Relaxed surfaces of Ca2VN3 (C2/c)

Miller indices refer to the conventional cell with roughly a = 5.5 Å, b = 10.4 Å, c = 11.6 Å, beta = 92.5°. A slab's termination, or an adsorbate's site, needn't be the most stable one. Unless it was free, the lattice is the bulk crystal's, which may come from another functional.

A (010) slab (16 Ca, 24 N and 8 V atoms), relaxed in RPBE with the first 28 atoms held:
48
Lattice="5.699 0 0 -0.384 11.7354 0 0 0 24.5596" pbc="T T F"
Ca 4.087 1.697 6.449
Ca 1.42 4.171 6.449
N 1.707 1.556 6.651
N 3.8 4.311 6.651
Ca 4.187 6.746 7.194
Ca 0.936 10.857 7.194
N 1.035 6.232 7.437
N 4.088 11.371 7.437
N 2.561 8.802 7.609
N -0.288 8.802 8.163
V 1.226 7.749 8.326
V 3.896 9.854 8.326
V 1.418 1.886 8.39
V 4.089 3.982 8.39
N -0.096 2.934 8.545
N 2.753 2.934 9.163
N 1.269 0.413 9.349
N 4.238 5.455 9.349
Ca 4.34 0.89 9.625
Ca 1.167 4.977 9.625
N 1.491 7.414 10.09
N 3.632 10.189 10.09
Ca 3.989 7.613 10.477
Ca 1.134 9.991 10.477
Ca 1.332 1.745 11.583
Ca 4.175 4.123 11.583
N 4.533 1.546 11.97
N 0.974 4.321 11.97
Ca 1.376 6.695 12.432
Ca 4.1 10.851 12.422
N 3.854 6.268 12.718
N 0.981 11.272 12.705
N -0.046 8.557 13.079
N 2.805 8.986 13.324
V 4.092 1.857 13.713
V 1.07 3.943 13.736
V 4.108 7.737 13.665
V 1.183 9.796 13.657
N 2.391 2.641 13.911
N 5.21 3.155 14.343
N 4.344 0.348 14.617
N 1.383 5.44 14.636
Ca 1.098 0.778 14.853
Ca 3.76 5.016 14.899
N 4.197 7.437 15.432
N 1.142 10.068 15.429
Ca 0.843 7.514 15.619
Ca 3.581 9.998 15.595
